Relaxed structures from a DFT study of a Si dangling bond (backed by two Si and one O) near the interface of HfO2/SiO2 on Si(001)

They can include metastable forms and reference structures, such as a clean host or a free molecule. Learned potentials proposed many of the starting structures, and made any amorphous part.

A reaction's end (FH3Hf33O130Si122), relaxed in r2SCAN:
289
Lattice="10.8885 0 0 0 10.8885 0 1.0762 -0.3654 37.9438" pbc="T T T"
Si 1.512 1.605 0.095
Si 3.999 3.667 0.247
O 8.385 8.022 0.211
O 3.074 8.216 0.181
Si 9.489 9.221 0.277
Si 1.999 6.972 0.41
Si 7.519 1.75 0.543
Si 7.254 6.893 0.482
Si 9.207 3.506 0.59
Si 3.945 9.265 1.046
Si 0.265 8.093 1.573
Si 0.154 2.58 1.745
Si 5.681 2.684 1.665
Si 3.013 5.3 1.68
Si 8.481 10.839 1.701
Si 8.336 5.299 1.806
Si 5.742 8.065 1.837
Si 2.824 0.151 1.866
Si 1.586 3.974 3.039
Si 9.83 6.698 3.013
Si 4.409 1.298 3.126
Si 4.353 6.629 3.131
Si 1.599 9.394 3.072
Si 7.112 9.489 3.107
Si 9.833 1.188 3.166
Si 6.96 4.003 3.163
Si 8.407 2.603 4.433
Si 2.99 2.653 4.427
Si 0.265 5.349 4.42
Si 2.96 8.031 4.431
Si 8.476 8.068 4.408
Si 0.301 10.744 4.511
Si 5.734 10.81 4.481
Si 5.691 5.35 4.561
Si 1.651 1.279 5.812
Si 7.077 1.273 5.837
Si 9.775 3.99 5.782
Si 1.609 6.696 5.807
Si 7.098 6.745 5.822
Si 4.333 9.426 5.791
Si 9.797 9.404 5.832
Si 4.295 3.993 5.854
Si 0.259 2.638 7.154
Si 5.694 2.635 7.167
Si 2.959 5.372 7.189
Si 8.437 5.354 7.175
Si 0.263 8.048 7.181
Si 5.712 8.094 7.172
Si 2.995 10.804 7.177
Si 8.439 10.794 7.166
Si 4.361 1.283 8.542
Si 9.781 1.275 8.52
Si 1.605 4.016 8.528
Si 7.048 3.995 8.524
Si 4.342 6.722 8.531
Si 1.619 9.428 8.52
Si 7.079 9.457 8.534
Si 9.787 6.714 8.555
Si 5.742 -0.059 9.893
Si 8.396 2.623 9.88
Si 3.004 2.688 9.865
Si 5.699 5.358 9.892
Si 11.142 5.357 9.911
Si 3 8.098 9.889
Si 8.418 8.088 9.905
Si 11.117 10.774 9.862
Si 1.615 1.29 11.109
Si 9.726 4.005 11.224
Si 1.628 6.741 11.243
Si 4.398 9.462 11.226
Si 7.071 1.28 11.313
Si 4.363 4.019 11.3
Si 7.035 6.735 11.252
Si 9.754 9.454 11.295
Si 3.02 0.009 12.445
Si 11.104 2.575 12.454
Si 3.011 5.438 12.626
Si 8.385 5.385 12.607
Si 11.158 8.096 12.61
Si 8.375 -0.115 12.72
Si 5.725 2.651 12.69
Si 5.723 8.11 12.652
Si 1.569 3.969 13.726
Si 1.71 9.536 13.784
Si 4.327 1.243 13.974
Si 9.824 1.256 13.955
Si 9.776 6.745 13.962
Si 7.052 4.054 14.061
Si 4.289 6.859 14.066
Si 7.039 9.412 14.175
Si 2.662 2.457 15.091
Si 10.986 5.114 15.097
Si 0.598 0.123 15.192
Si 8.771 2.906 15.215
Si 5.884 5.713 15.328
Si 3.318 8.71 15.264
Si 5.14 10.329 15.279
Si 8.277 7.785 15.476
O 1.611 1.328 15.638
O 9.896 4.014 15.705
O 7.104 6.697 15.793
H 0.898 5.74 16.173
O 3.073 3.302 16.418
O 8.213 2.14 16.546
O 11.233 10.192 16.593
H 5.427 -0.136 16.68
O 5.104 5.39 16.723
O 2.533 8.606 16.735
O 8.946 8.077 16.955
Si 1.319 9.318 17.574
O 6.51 3.568 17.866
Si 7.875 2.712 18.023
Si 2.609 3.356 17.968
O 10.042 5.888 17.978
O 1.087 3.956 18.098
Si 5.326 4.638 18.127
Si 9.81 7.479 18.202
O 11.257 8.2 18.255
O 9.243 3.453 18.527
O 2.696 1.867 18.564
O 3.848 4.18 18.649
Si 10.519 4.482 18.656
O 1.98 10.233 18.733
O 7.417 1.523 18.988
O 5.951 5.576 19.288
Si 2.076 0.751 19.538
O 9.016 7.731 19.623
O 0.575 1.286 19.884
O 6.661 10.09 19.99
O 10.736 4.768 20.221
Si 7.529 0.561 20.265
O 9.13 0.286 20.424
Si 6.382 5.217 20.809
O 2.935 0.601 20.891
Si 10.389 1.063 21.046
O 7.828 4.566 21.085
Si 9.204 8.018 21.213
Hf 5.988 8.833 21.329
O 5.279 4.189 21.442
O 6.375 6.696 21.496
O 10.369 8.992 21.562
O 7.088 1.228 21.659
O 3.248 5.796 21.66
Hf 9.717 4.499 21.825
O 10.028 2.451 21.883
O 4.127 8.274 21.851
O 7.863 8.598 22.04
O 9.332 6.616 22.08
O 2.843 3.181 22.166
Si 3.881 4.404 22.192
O 1.535 7.728 22.152
O 11.034 0.318 22.335
Si 3.004 7.227 22.359
O 5.377 10.324 22.581
Hf 3.144 1.077 22.799
O 11.284 4.856 23.138
Hf 0.682 9.276 23.115
Hf 7.581 6.684 23.319
O 2.572 9.993 23.292
Hf 6.57 0.893 23.543
O 4.902 2.013 23.577
O 1.579 1.857 23.731
O 3.83 4.644 23.849
O 6.459 5.063 23.808
Hf 10.424 1.585 23.95
O 8.852 4.914 23.944
O 8.399 2.035 23.999
O 3.342 7.258 24.036
O 5.871 7.675 24.003
Hf 4.425 9.245 24.126
Hf 1.833 3.874 24.169
Hf 10.421 6.088 24.719
O 11.451 7.883 24.656
O 10.616 10.649 24.726
O 8.719 7.512 24.768
O 6.203 10.2 24.898
O 3.703 0.397 25.042
Hf 7.493 3.661 24.998
Hf 5.028 5.983 24.967
O 10.987 3.122 25.247
O 6.573 1.728 25.544
O 1.369 5.534 25.456
Hf 4.532 2.266 25.709
O 2.705 3.065 25.896
O 5.578 4.074 25.918
Hf 2.143 7.373 26.004
O 3.702 8.83 26.026
O 6.677 6.349 26.302
O 3.749 6.082 26.496
O 8.582 9.835 26.512
O 9.777 6.065 26.588
Hf 6.802 -0.175 26.76
O 1.435 0.833 26.831
Hf 8.284 7.655 26.765
Hf 10.503 10.478 26.781
O 7.984 3.832 26.887
O 1.271 9.183 26.858
Hf 3.002 10.538 26.89
O 9.904 1.512 27.028
Hf 0.924 2.775 27.151
O 4.673 0.959 27.339
O 6.473 8.886 27.552
Hf 6.495 4.992 27.87
O 9.967 8.023 27.994
O 1.93 6.966 28.061
O 7.25 1.206 28.188
O 10.378 3.986 28.173
O 2.223 3.862 28.309
Hf 8.862 2.574 28.362
O 4.886 3.749 28.433
Hf 3.369 5.535 28.481
O 8.011 6.252 28.514
Hf 9.944 5.93 28.728
O 5.207 6.463 28.836
O 2.757 9.799 28.857
O 10.603 10.402 28.863
Hf 0.824 8.585 28.967
Hf 5.578 1.961 29.185
O 0.909 1.937 29.316
O 7.279 3.55 29.379
Hf 5.733 8.404 29.376
O 5.388 10.567 29.651
O 3.708 1.592 29.879
O 11.049 7.02 30.101
Hf 2.328 3.043 30.189
O 9.27 1.976 30.259
O 7.351 8.257 30.346
O 2.89 5.184 30.371
Hf 3.584 10.453 30.513
Hf 10.88 0.569 30.562
O 9.503 4.785 30.655
O 4.373 8.559 30.884
O 0.905 9.442 30.875
O 5.819 2.608 31.208
Hf 7.896 3.334 31.377
O 1.92 0.95 31.578
O 0.999 3.777 31.61
Si 10.527 4.613 31.882
Si 7.675 8.475 31.913
O 3.457 3.457 32.079
O 7.046 5.029 32.054
Hf 11.13 7.96 32.13
O 9.854 0.151 32.239
O 2.353 7.298 32.248
O 9.137 7.922 32.191
O 7.425 10.028 32.262
Hf 2.467 5.269 32.44
Si 4.806 2.685 32.488
O 7.774 1.77 32.581
O 11.192 5.896 32.595
O 6.462 7.678 32.738
O 3.161 9.928 32.698
O 4.243 1.19 32.837
Si 8.378 0.312 32.875
O 9.629 3.716 32.943
O 4.679 6.032 32.914
Hf 4.014 8.044 32.941
Si 2.716 0.575 32.977
Si 6.326 6.025 33.068
O 5.469 3.392 33.802
O 11.156 8.769 33.941
O 1.889 0.937 34.281
O 2.431 5.295 34.402
O 8.254 0.116 34.497
O 7.099 5.938 34.506
Si 9.902 3.55 34.598
O 11.468 3.114 34.784
O 3.383 7.721 34.808
O 8.781 2.564 35.182
O 3.483 2.675 35.193
O 9.553 5 35.189
Si 1.897 2.233 35.284
Si 5.112 2.847 35.318
O 9.204 7.539 35.258
O 6.191 1.609 35.446
Si 8.416 6.135 35.447
Si 2.427 6.544 35.424
Si 10.719 8.177 35.369
Si 7.805 1.295 35.505
O 11.791 7.016 35.728
O 5.43 3.771 36.63
O 10.78 9.23 36.634
O 1.638 1.895 36.814
O 2.911 5.98 36.872
O 8.146 0.826 37.007
O 7.841 5.998 36.964
H 10.638 3.622 37.182
F 2.671 -0.213 37.312
O 4.004 2.085 37.928

A reaction's end (FH3Hf33O130Si122), relaxed in r2SCAN:
289
Lattice="10.8885 0 0 0 10.8885 0 1.0762 -0.3654 37.9438" pbc="T T T"
O 2.803 2.799 0.155
O 8.116 8.167 0.237
Si 4.085 9.566 0.151
Si 3.998 3.903 0.282
Si 7.402 6.732 0.326
Si 9.358 9.259 0.265
Si 1.587 1.743 0.435
Si 1.983 7.113 0.358
Si 7.494 1.846 0.563
Si 9.195 3.591 0.603
F 5.855 7.104 0.749
Si 0.181 8.172 1.526
Si 2.819 0.067 1.613
Si 5.634 2.812 1.639
Si 8.434 0.057 1.713
Si 2.995 5.534 1.723
Si 0.09 2.783 1.859
Si 8.366 5.36 1.871
Si 5.189 8.636 1.981
Si 4.22 1.423 2.978
Si 9.769 6.848 3.033
Si 1.456 9.596 2.985
Si 1.529 4.212 3.067
Si 6.992 9.633 3.065
Si 9.729 1.341 3.197
Si 6.856 4.143 3.158
Si 4.231 6.881 3.205
Si 5.57 0.088 4.404
Si 2.89 2.793 4.379
Si 8.287 2.751 4.446
Si 8.349 8.203 4.382
Si 2.788 8.255 4.434
Si 0.192 -0.007 4.499
Si 0.181 5.524 4.463
Si 5.59 5.527 4.541
Si 1.558 1.419 5.785
Si 6.928 1.413 5.806
Si 4.203 4.133 5.814
Si 9.681 4.131 5.784
Si 1.493 6.887 5.833
Si 7.007 6.878 5.821
Si 9.675 9.546 5.81
Si 4.218 9.592 5.775
Si 8.307 0.042 7.133
Si 11.055 2.768 7.138
Si 5.604 8.237 7.145
Si 2.897 0.07 7.174
Si 5.583 2.781 7.157
Si 2.864 5.518 7.156
Si 8.344 5.491 7.177
Si 11.02 8.206 7.195
Si 4.264 1.425 8.54
Si 9.671 1.402 8.489
Si 6.952 4.126 8.515
Si 1.512 4.155 8.505
Si 4.248 6.854 8.511
Si 1.518 9.573 8.514
Si 6.971 9.589 8.519
Si 9.683 6.848 8.564
Si 11.008 0.021 9.847
Si 5.642 0.067 9.886
Si 8.303 2.747 9.866
Si 2.906 2.827 9.854
Si 5.603 5.49 9.88
Si 11.051 5.483 9.901
Si 2.902 8.223 9.872
Si 8.309 8.219 9.899
Si 1.518 1.419 11.09
Si 9.64 4.121 11.213
Si 1.54 6.86 11.234
Si 6.941 6.856 11.248
Si 4.308 9.573 11.218
Si 6.984 1.397 11.303
Si 4.272 4.145 11.289
Si 9.658 9.576 11.284
Si 2.922 0.123 12.419
Si 11.02 2.693 12.451
Si 8.298 5.498 12.594
Si 2.922 5.553 12.623
Si 11.066 8.213 12.596
Si 8.286 0 12.717
Si 5.635 2.767 12.674
Si 5.636 8.221 12.656
Si 1.492 4.075 13.73
Si 1.629 9.642 13.767
Si 4.241 1.343 13.946
Si 9.752 1.357 13.945
Si 6.977 4.152 14.047
Si 9.696 6.849 13.95
Si 4.215 6.949 14.069
Si 6.964 9.519 14.181
Si 2.591 2.549 15.082
Si 10.903 5.218 15.092
Si 0.524 0.218 15.19
Si 8.696 3 15.203
Si 3.242 8.801 15.236
Si 5.816 5.795 15.33
Si 5.053 10.435 15.263
Si 8.206 7.878 15.481
O 1.531 1.428 15.636
O 9.808 4.119 15.697
O 7.021 6.8 15.785
H 0.809 5.847 16.17
O 3.042 3.364 16.414
O 8.15 2.212 16.526
O 11.168 10.278 16.59
H 5.319 -0.016 16.664
O 5.085 5.43 16.74
O 2.452 8.667 16.698
O 8.883 8.121 16.968
Si 1.255 9.383 17.553
O 6.45 3.565 17.912
Si 7.838 2.737 18.025
Si 2.575 3.405 17.963
O 10.01 5.932 17.995
O 1.048 3.992 18.075
Si 5.292 4.67 18.141
Si 9.762 7.522 18.205
O 11.197 8.268 18.243
O 9.206 3.491 18.512
O 2.676 1.916 18.562
Si 10.484 4.514 18.648
O 3.804 4.235 18.655
O 1.953 10.277 18.706
O 7.437 1.517 18.979
O 5.938 5.598 19.303
Si 2.072 0.782 19.527
O 8.982 7.751 19.639
O 0.576 1.31 19.899
O 6.679 10.077 19.984
O 10.725 4.765 20.217
Si 7.542 0.553 20.256
O 9.141 0.271 20.425
Si 6.399 5.199 20.808
O 2.947 0.598 20.868
Si 10.396 1.047 21.055
O 7.843 4.54 21.07
Si 9.203 8 21.23
Hf 6.014 8.806 21.315
O 5.301 4.159 21.435
O 6.402 6.67 21.516
O 10.383 8.956 21.576
O 7.096 1.212 21.654
O 3.269 5.761 21.658
Hf 9.727 4.472 21.828
O 10.038 2.427 21.903
O 4.164 8.234 21.88
O 9.333 6.589 22.082
O 1.565 7.699 22.145
O 7.87 8.585 22.067
O 2.869 3.146 22.166
Si 3.905 4.37 22.189
O 11.045 0.283 22.332
Si 3.028 7.187 22.365
O 5.398 10.286 22.575
Hf 3.173 1.034 22.782
O 11.311 4.815 23.138
Hf 0.708 9.237 23.117
Hf 7.598 6.642 23.337
O 2.599 9.96 23.281
Hf 6.597 0.846 23.539
O 4.923 1.961 23.586
O 1.609 1.808 23.724
O 3.857 4.605 23.845
O 6.488 5.007 23.81
O 8.878 4.866 23.946
Hf 10.453 1.537 23.959
O 8.428 1.979 24.007
O 3.362 7.21 24.041
O 5.895 7.616 24.042
Hf 4.452 9.195 24.123
Hf 1.865 3.824 24.163
Hf 10.453 6.033 24.723
O 11.483 7.829 24.653
O 10.659 10.596 24.729
O 8.755 7.455 24.784
O 6.246 10.139 24.885
Hf 7.522 3.605 25.003
Hf 5.06 5.92 24.978
O 3.743 0.327 25.054
O 11.025 3.071 25.251
O 6.602 1.664 25.546
O 1.403 5.478 25.456
Hf 4.565 2.191 25.721
O 2.74 3.005 25.888
O 5.609 4.006 25.924
Hf 2.178 7.312 26
O 3.74 8.765 26.027
O 6.73 6.257 26.31
O 3.782 6.02 26.501
O 8.628 9.764 26.516
O 9.816 5.988 26.598
O 1.484 0.766 26.839
Hf 8.323 7.578 26.776
Hf 10.547 10.408 26.782
Hf 6.84 10.629 26.751
O 8.024 3.747 26.893
O 1.306 9.11 26.862
Hf 3.046 10.463 26.904
O 9.956 1.442 27.016
Hf 0.971 2.707 27.145
O 4.72 0.873 27.349
O 6.527 8.794 27.545
Hf 6.536 4.901 27.881
O 9.998 7.939 28.011
O 1.968 6.896 28.063
O 7.301 1.115 28.18
O 10.422 3.9 28.181
O 2.272 3.791 28.306
Hf 8.908 2.483 28.357
O 4.932 3.645 28.445
Hf 3.404 5.473 28.486
O 8.049 6.16 28.537
Hf 9.984 5.842 28.735
O 5.26 6.37 28.834
O 2.794 9.708 28.864
O 10.653 10.328 28.868
Hf 0.858 8.503 28.97
Hf 5.635 1.865 29.193
O 0.975 1.852 29.34
O 7.328 3.447 29.386
Hf 5.817 8.305 29.383
O 5.452 10.452 29.646
O 3.771 1.476 29.892
O 11.098 6.924 30.101
Hf 2.415 2.955 30.175
O 9.316 1.865 30.251
O 2.959 5.105 30.376
O 7.435 8.197 30.364
Hf 3.651 10.335 30.51
Hf 10.943 0.479 30.58
O 9.573 4.654 30.686
O 4.441 8.433 30.867
O 0.943 9.342 30.882
O 5.881 2.49 31.225
Hf 7.969 3.206 31.372
O 1.986 0.826 31.61
O 1.107 3.668 31.605
Si 10.62 4.47 31.89
Si 7.757 8.375 31.937
O 7.114 4.9 32.029
O 3.535 3.356 32.062
Hf 11.207 7.84 32.129
O 9.214 7.803 32.203
O 9.912 0.089 32.266
O 2.43 7.187 32.256
O 7.505 9.914 32.336
Si 4.868 2.581 32.507
Hf 2.546 5.158 32.453
O 7.813 1.671 32.605
O 11.267 5.773 32.583
O 6.54 7.553 32.736
O 3.274 9.808 32.674
Si 8.441 0.227 32.919
O 4.306 1.096 32.882
O 9.813 3.481 32.944
O 4.767 5.909 32.932
Hf 4.105 7.921 32.943
Si 2.8 0.438 32.989
Si 6.417 5.898 33.055
O 5.463 3.314 33.838
O 11.233 8.725 33.914
O 1.997 0.694 34.332
O 2.459 5.199 34.419
O 8.314 0.079 34.547
O 7.268 5.78 34.45
Si 10.062 3.369 34.609
O 3.462 7.603 34.798
O 11.56 2.803 34.999
O 9.828 4.904 35.022
O 8.823 2.543 35.203
O 9.304 7.434 35.186
O 3.52 2.502 35.32
Si 8.636 5.971 35.31
Si 10.781 8.142 35.34
Si 2.002 1.895 35.434
Si 5.138 2.801 35.372
Si 2.478 6.455 35.436
Si 7.853 1.268 35.54
O 6.246 1.599 35.515
O 11.866 7.01 35.731
O 5.425 3.82 36.617
O 10.727 9.186 36.613
O 8.196 5.698 36.843
O 1.871 1.255 36.913
O 2.891 5.906 36.91
O 8.212 0.84 37.043
H 10.7 3.709 37.213
O 4.013 7.99 37.881

A reaction's end (FH3Hf33O130Si122), relaxed in r2SCAN:
289
Lattice="10.8885 0 0 0 10.8885 0 1.0762 -0.3654 37.9438" pbc="T T T"
O 2.855 2.736 0.129
O 8.324 8.113 0.182
Si 9.464 9.271 0.246
Si 4.038 3.858 0.27
Si 1.589 1.745 0.399
Si 1.996 7.038 0.368
Si 4.089 9.375 0.438
Si 7.209 6.969 0.476
Si 7.519 1.803 0.551
Si 9.187 3.584 0.591
Si 0.241 8.148 1.53
Si 2.818 0.064 1.597
Si 5.679 2.781 1.635
Si 8.488 0.022 1.698
Si 3.033 5.46 1.71
Si 5.645 8.188 1.731
Si 0.104 2.77 1.843
Si 8.312 5.387 1.785
Si 4.275 1.38 2.961
Si 9.786 6.796 2.988
Si 1.533 9.53 2.986
Si 7.04 9.575 3.033
Si 6.93 4.103 3.145
Si 1.566 4.158 3.062
Si 4.346 6.803 3.117
Si 9.788 1.295 3.181
Si 5.632 0.028 4.371
Si 2.934 2.738 4.367
Si 8.353 2.706 4.428
Si 0.218 5.491 4.431
Si 2.917 8.191 4.375
Si 8.407 8.169 4.36
Si 5.649 5.466 4.524
Si 0.261 10.837 4.483
Si 1.611 1.373 5.78
Si 6.984 1.364 5.772
Si 4.254 4.082 5.794
Si 9.736 4.092 5.766
Si 1.572 6.847 5.774
Si 7.061 6.837 5.795
Si 4.289 9.544 5.754
Si 9.738 9.499 5.787
Si 8.364 -0.002 7.106
Si 0.217 2.729 7.124
Si 5.64 2.731 7.131
Si 2.913 5.473 7.127
Si 5.664 8.191 7.13
Si 2.955 0.018 7.153
Si 8.396 5.45 7.155
Si 0.208 8.161 7.156
Si 4.317 1.38 8.518
Si 9.719 1.362 8.471
Si 1.564 4.116 8.486
Si 7.002 4.084 8.492
Si 4.297 6.81 8.487
Si 9.747 6.808 8.532
Si 1.573 9.53 8.494
Si 7.03 9.547 8.499
Si 11.059 -0.02 9.827
Si 8.35 2.708 9.848
Si 2.957 2.785 9.833
Si 5.696 0.026 9.865
Si 5.651 5.447 9.859
Si 11.1 5.444 9.882
Si 2.953 8.181 9.854
Si 8.37 8.178 9.875
Si 1.565 1.381 11.073
Si 9.685 4.085 11.195
Si 1.587 6.821 11.217
Si 6.991 6.817 11.223
Si 4.355 9.537 11.197
Si 7.029 1.36 11.286
Si 4.319 4.106 11.272
Si 9.708 9.537 11.267
Si 2.969 0.087 12.405
Si 11.063 2.657 12.434
Si 2.966 5.515 12.606
Si 8.341 5.461 12.579
Si 5.682 8.183 12.633
Si 11.112 8.174 12.581
Si 8.331 -0.038 12.698
Si 5.679 2.729 12.66
Si 1.53 4.041 13.714
Si 1.67 9.608 13.751
Si 4.281 1.313 13.936
Si 9.788 1.325 13.93
Si 9.735 6.816 13.938
Si 7.014 4.121 14.035
Si 4.254 6.92 14.05
Si 7.003 9.483 14.16
Si 2.625 2.519 15.071
Si 10.94 5.183 15.079
Si 0.559 0.185 15.171
Si 8.73 2.967 15.194
Si 3.279 8.774 15.229
Si 5.095 10.401 15.248
Si 5.849 5.767 15.316
Si 8.242 7.847 15.466
O 1.569 1.391 15.618
O 9.847 4.083 15.685
O 7.06 6.766 15.772
H 0.845 5.81 16.16
O 3.053 3.339 16.408
O 8.18 2.187 16.522
H 5.37 -0.053 16.648
O 11.198 10.248 16.571
O 5.104 5.417 16.724
O 2.489 8.653 16.695
O 8.91 8.105 16.953
Si 1.283 9.364 17.544
O 6.472 3.56 17.883
Si 7.854 2.725 18.014
Si 2.587 3.389 17.958
O 10.026 5.919 17.986
O 1.063 3.983 18.079
Si 5.308 4.656 18.125
Si 9.784 7.51 18.197
O 11.223 8.248 18.233
O 9.219 3.479 18.507
O 2.677 1.903 18.564
O 3.822 4.217 18.64
Si 10.496 4.503 18.648
O 1.963 10.266 18.703
O 7.436 1.517 18.977
O 5.945 5.58 19.295
Si 2.068 0.771 19.527
O 9.001 7.748 19.628
O 0.567 1.294 19.892
O 6.665 10.083 19.986
O 10.722 4.76 20.218
Si 7.53 0.557 20.26
O 9.128 0.272 20.434
Si 6.385 5.199 20.809
O 2.934 0.597 20.876
Si 10.389 1.048 21.055
O 7.83 4.542 21.081
Si 9.197 8.003 21.222
Hf 5.997 8.813 21.318
O 5.283 4.166 21.44
O 6.382 6.673 21.509
O 10.368 8.966 21.58
O 7.079 1.22 21.654
O 3.252 5.77 21.663
Hf 9.718 4.478 21.829
O 10.029 2.432 21.899
O 4.144 8.244 21.878
O 9.322 6.593 22.078
O 7.858 8.584 22.054
O 2.849 3.155 22.17
Si 3.887 4.378 22.195
O 1.547 7.707 22.151
O 11.039 0.293 22.336
Si 3.011 7.197 22.369
O 5.389 10.291 22.579
Hf 3.148 1.047 22.79
O 11.291 4.827 23.145
Hf 0.69 9.245 23.123
Hf 7.582 6.65 23.332
O 2.581 9.967 23.287
Hf 6.577 0.861 23.541
O 4.902 1.972 23.585
O 1.588 1.824 23.734
O 6.469 5.023 23.818
O 3.838 4.614 23.852
O 8.859 4.878 23.949
Hf 10.433 1.551 23.958
O 8.407 1.995 24.007
O 3.345 7.221 24.045
O 5.878 7.631 24.036
Hf 4.435 9.207 24.127
Hf 1.844 3.839 24.174
Hf 10.428 6.044 24.733
O 11.46 7.84 24.659
O 10.632 10.613 24.732
O 8.729 7.465 24.787
O 6.218 10.158 24.894
Hf 7.502 3.62 25.011
Hf 5.039 5.937 24.983
O 3.714 0.348 25.055
O 10.997 3.085 25.257
O 6.58 1.683 25.548
O 1.378 5.492 25.466
Hf 4.541 2.211 25.722
O 2.715 3.021 25.899
O 5.586 4.024 25.928
Hf 2.154 7.328 26.008
O 3.714 8.784 26.03
O 6.698 6.284 26.321
O 3.758 6.035 26.506
O 8.6 9.781 26.522
O 9.788 6.006 26.607
Hf 6.816 -0.235 26.759
O 1.453 0.786 26.846
Hf 8.296 7.598 26.783
Hf 10.519 10.431 26.788
O 7.994 3.769 26.903
O 1.278 9.13 26.866
Hf 3.017 10.485 26.903
O 9.921 1.463 27.031
Hf 0.936 2.725 27.157
O 4.689 0.899 27.351
O 6.492 8.826 27.557
Hf 6.507 4.926 27.89
O 9.971 7.955 28.018
O 1.942 6.913 28.068
O 7.264 1.143 28.191
O 10.387 3.924 28.2
O 2.239 3.801 28.317
Hf 8.874 2.506 28.375
O 4.902 3.677 28.45
Hf 3.376 5.482 28.49
O 8.021 6.183 28.545
Hf 9.953 5.865 28.749
O 5.221 6.398 28.845
O 2.77 9.729 28.864
O 10.617 10.344 28.871
Hf 0.832 8.522 28.974
Hf 5.595 1.889 29.203
O 0.922 1.877 29.343
O 7.296 3.481 29.4
Hf 5.761 8.338 29.388
O 5.406 10.495 29.657
O 3.724 1.517 29.894
O 11.067 6.947 30.11
Hf 2.353 2.98 30.198
O 9.277 1.893 30.269
O 2.902 5.124 30.377
O 7.377 8.21 30.366
Hf 3.602 10.372 30.519
Hf 10.896 0.501 30.581
O 9.534 4.679 30.733
O 4.402 8.482 30.889
O 0.921 9.372 30.881
O 5.847 2.512 31.234
Hf 7.925 3.255 31.391
O 1.939 0.87 31.6
O 1.051 3.7 31.648
Si 7.708 8.412 31.934
Si 10.573 4.516 31.952
O 3.499 3.392 32.066
O 7.066 4.938 32.069
Hf 11.162 7.879 32.134
O 9.17 7.853 32.197
O 9.877 0.1 32.27
O 2.392 7.224 32.256
O 7.458 9.961 32.302
Si 4.827 2.608 32.508
Hf 2.512 5.196 32.455
O 7.804 1.715 32.619
O 11.232 5.826 32.617
O 3.202 9.847 32.695
O 6.498 7.599 32.753
Si 8.404 0.254 32.914
O 4.253 1.125 32.878
O 4.718 5.954 32.941
Si 2.739 0.485 32.988
Hf 4.052 7.965 32.96
O 9.752 3.603 33.053
Si 6.369 5.946 33.087
O 5.436 3.323 33.841
O 11.192 8.726 33.927
O 1.916 0.787 34.308
O 2.429 5.205 34.418
O 8.259 0.072 34.537
O 7.179 5.84 34.5
Si 9.973 3.446 34.715
O 3.404 7.625 34.814
O 11.499 2.893 35.057
O 8.777 2.519 35.241
O 9.249 7.472 35.235
O 3.48 2.546 35.322
O 9.632 4.92 35.27
Si 1.947 1.967 35.431
Si 5.108 2.803 35.368
Si 2.432 6.459 35.435
Si 10.746 8.143 35.355
O 6.196 1.581 35.518
Si 8.478 6.065 35.462
Si 7.805 1.245 35.551
O 11.813 6.985 35.729
O 5.431 3.813 36.611
O 10.801 9.229 36.596
O 1.85 1.281 36.898
O 2.864 5.893 36.9
O 8.172 0.794 37.047
O 7.861 5.991 36.964
F 5.84 9.604 37.059
H 10.752 3.642 37.207
O 4.098 7.885 37.9
